Relaxed structures: Bi(0001) on Ti-ended Ti2AlC(0001) (211 MAX structure)

The metal film is strained to fit the substrate, and the learned potential PET-MAD placed it. DFT then relaxed the substrate's upper half and the film's two nearest planes, with the rest of the film rigid.

The strained film alone (42 Bi atoms), relaxed in r2SCAN+rVV10:
42
Lattice="-7.6235 2.6409 0 -7.6235 -13.2043 0 0 0 34.5615" pbc="T T F"
Bi -9.806 -8.393 19.034
Bi -10.187 -2.602 19.055
Bi -14.209 -8.918 19.259
Bi -4.96 -7.38 19.284
Bi -7.233 -0.722 19.379
Bi -10.563 -11.397 19.733
Bi -8.8 -5.255 19.791
Bi -4.99 -3.586 19.813
Bi -7.968 1.909 20.663
Bi -8.314 -9.922 21.154
Bi -11.078 -6.626 21.189
Bi -5.039 -0.947 21.293
Bi -12.777 -10.305 21.492
Bi -6.311 -5.733 21.463
Bi -9.952 -11.649 24.021
Bi -13.219 -8.253 24.021
Bi -8.863 -7.499 24.021
Bi -4.506 -6.744 24.021
Bi -7.774 -3.349 24.021
Bi -3.417 -2.594 24.021
Bi -6.684 0.801 24.021
Bi -7.41 -12.529 25.634
Bi -10.678 -9.134 25.634
Bi -6.321 -8.379 25.634
Bi -9.589 -4.984 25.634
Bi -5.232 -4.229 25.634
Bi -8.5 -0.834 25.634
Bi -4.143 -0.079 25.634
Bi -12.493 -10.768 28.032
Bi -8.137 -10.014 28.032
Bi -11.404 -6.619 28.032
Bi -7.047 -5.864 28.032
Bi -10.315 -2.469 28.032
Bi -5.958 -1.714 28.032
Bi -1.602 -0.96 28.032
Bi -9.952 -11.649 29.645
Bi -13.219 -8.253 29.645
Bi -8.863 -7.499 29.645
Bi -4.506 -6.744 29.645
Bi -7.774 -3.349 29.645
Bi -3.417 -2.594 29.645
Bi -6.684 0.801 29.645

The substrate's slab alone (30 Al, 30 C and 60 Ti atoms), relaxed in r2SCAN+rVV10:
120
Lattice="-7.6235 2.6409 0 -7.6235 -13.2043 0 0 0 34.5615" pbc="T T F"
Al -10.673 -11.444 5.5
Al -7.624 -11.444 5.5
Al -12.198 -8.803 5.5
Al -9.149 -8.803 5.5
Al -6.099 -8.803 5.5
Al -10.673 -6.162 5.5
Al -7.624 -6.162 5.5
Al -4.575 -6.162 5.5
Al -9.149 -3.521 5.5
Al -6.099 -3.521 5.5
Al -3.05 -3.521 5.5
Al -7.624 -0.881 5.5
Al -4.574 -0.88 5.5
Al -1.525 -0.881 5.5
Al -6.099 1.76 5.5
Ti -9.149 -12.324 7.73
Ti -13.723 -9.683 7.73
Ti -10.674 -9.683 7.73
Ti -7.624 -9.683 7.73
Ti -12.198 -7.043 7.73
Ti -9.149 -7.043 7.73
Ti -6.099 -7.043 7.73
Ti -10.674 -4.402 7.73
Ti -7.624 -4.402 7.73
Ti -4.575 -4.402 7.73
Ti -9.149 -1.761 7.73
Ti -6.099 -1.761 7.73
Ti -3.05 -1.761 7.73
Ti -7.624 0.88 7.73
Ti -4.575 0.88 7.73
C -12.198 -10.564 8.892
C -9.149 -10.564 8.892
C -6.099 -10.564 8.892
C -10.673 -7.923 8.892
C -7.624 -7.923 8.892
C -4.575 -7.923 8.892
C -9.149 -5.282 8.892
C -6.099 -5.282 8.892
C -3.05 -5.282 8.892
C -7.624 -2.641 8.892
C -4.574 -2.641 8.892
C -1.525 -2.641 8.892
C -6.099 0 8.892
C -3.05 0 8.892
C 0 0 8.892
Ti -10.673 -11.444 10.03
Ti -7.623 -11.444 10.03
Ti -12.198 -8.803 10.03
Ti -9.148 -8.803 10.03
Ti -6.099 -8.803 10.03
Ti -10.673 -6.162 10.03
Ti -7.623 -6.162 10.03
Ti -4.574 -6.162 10.03
Ti -9.148 -3.521 10.03
Ti -6.099 -3.521 10.03
Ti -3.049 -3.521 10.03
Ti -7.623 -0.88 10.03
Ti -4.574 -0.88 10.03
Ti -1.525 -0.88 10.03
Ti -6.099 1.76 10.03
Al -9.148 -12.324 12.305
Al -13.722 -9.683 12.305
Al -10.673 -9.683 12.305
Al -7.623 -9.683 12.305
Al -12.198 -7.042 12.305
Al -9.148 -7.042 12.305
Al -6.099 -7.042 12.305
Al -10.673 -4.401 12.305
Al -7.623 -4.401 12.305
Al -4.574 -4.401 12.305
Al -9.148 -1.761 12.305
Al -6.099 -1.761 12.305
Al -3.049 -1.761 12.305
Al -7.623 0.88 12.305
Al -4.574 0.88 12.305
Ti -10.674 -11.443 14.572
Ti -7.624 -11.443 14.572
Ti -12.198 -8.802 14.572
Ti -9.149 -8.802 14.572
Ti -6.1 -8.802 14.572
Ti -10.674 -6.161 14.572
Ti -7.624 -6.161 14.572
Ti -4.575 -6.161 14.572
Ti -9.149 -3.52 14.572
Ti -6.099 -3.52 14.572
Ti -3.05 -3.52 14.572
Ti -7.624 -0.88 14.572
Ti -4.575 -0.88 14.572
Ti -1.525 -0.88 14.572
Ti -6.099 1.761 14.572
C -12.198 -10.563 15.747
C -9.149 -10.563 15.747
C -6.099 -10.563 15.747
C -10.674 -7.922 15.747
C -7.624 -7.922 15.747
C -4.575 -7.922 15.747
C -9.149 -5.281 15.747
C -6.099 -5.281 15.747
C -3.05 -5.281 15.747
C -7.624 -2.641 15.747
C -4.575 -2.641 15.747
C -1.525 -2.641 15.747
C -6.099 0 15.747
C -3.05 0 15.747
C -0.001 0 15.747
Ti -9.149 -12.324 16.864
Ti -13.723 -9.683 16.864
Ti -10.674 -9.683 16.864
Ti -7.624 -9.683 16.864
Ti -12.198 -7.042 16.864
Ti -9.149 -7.042 16.864
Ti -6.099 -7.042 16.864
Ti -10.673 -4.401 16.864
Ti -7.624 -4.401 16.864
Ti -4.575 -4.401 16.864
Ti -9.149 -1.761 16.864
Ti -6.099 -1.761 16.864
Ti -3.05 -1.761 16.864
Ti -7.624 0.88 16.864
Ti -4.575 0.88 16.864

The strained film alone (42 Bi atoms), relaxed in r2SCAN+rVV10:
42
Lattice="-7.6235 2.6409 0 -7.6235 -13.2043 0 0 0 34.5615" pbc="T T F"
Bi -7.51 -12.369 18.865
Bi -10.777 -8.974 18.865
Bi -6.421 -8.219 18.865
Bi -9.688 -4.824 18.865
Bi -5.332 -4.069 18.865
Bi -8.599 -0.674 18.865
Bi -4.242 0.08 18.865
Bi -12.672 -10.658 20.496
Bi -8.316 -9.903 20.496
Bi -11.583 -6.508 20.496
Bi -7.227 -5.753 20.496
Bi -10.494 -2.358 20.496
Bi -6.138 -1.603 20.496
Bi -1.781 -0.849 20.496
Bi -10.392 -11.617 23.056
Bi -13.659 -8.222 23.056
Bi -9.302 -7.467 23.056
Bi -4.946 -6.713 23.056
Bi -8.213 -3.317 23.056
Bi -3.857 -2.563 23.056
Bi -7.124 0.833 23.056
Bi -7.85 -12.498 24.669
Bi -11.118 -9.102 24.669
Bi -6.761 -8.348 24.669
Bi -10.028 -4.952 24.669
Bi -5.672 -4.198 24.669
Bi -8.939 -0.802 24.669
Bi -4.583 -0.048 24.669
Bi -12.933 -10.737 27.067
Bi -8.576 -9.982 27.067
Bi -11.844 -6.587 27.067
Bi -7.487 -5.832 27.067
Bi -3.131 -5.078 27.067
Bi -6.398 -1.683 27.067
Bi -2.042 -0.928 27.067
Bi -10.392 -11.617 28.68
Bi -13.659 -8.222 28.68
Bi -9.302 -7.467 28.68
Bi -4.946 -6.713 28.68
Bi -8.213 -3.317 28.68
Bi -3.857 -2.563 28.68
Bi -7.124 0.833 28.68
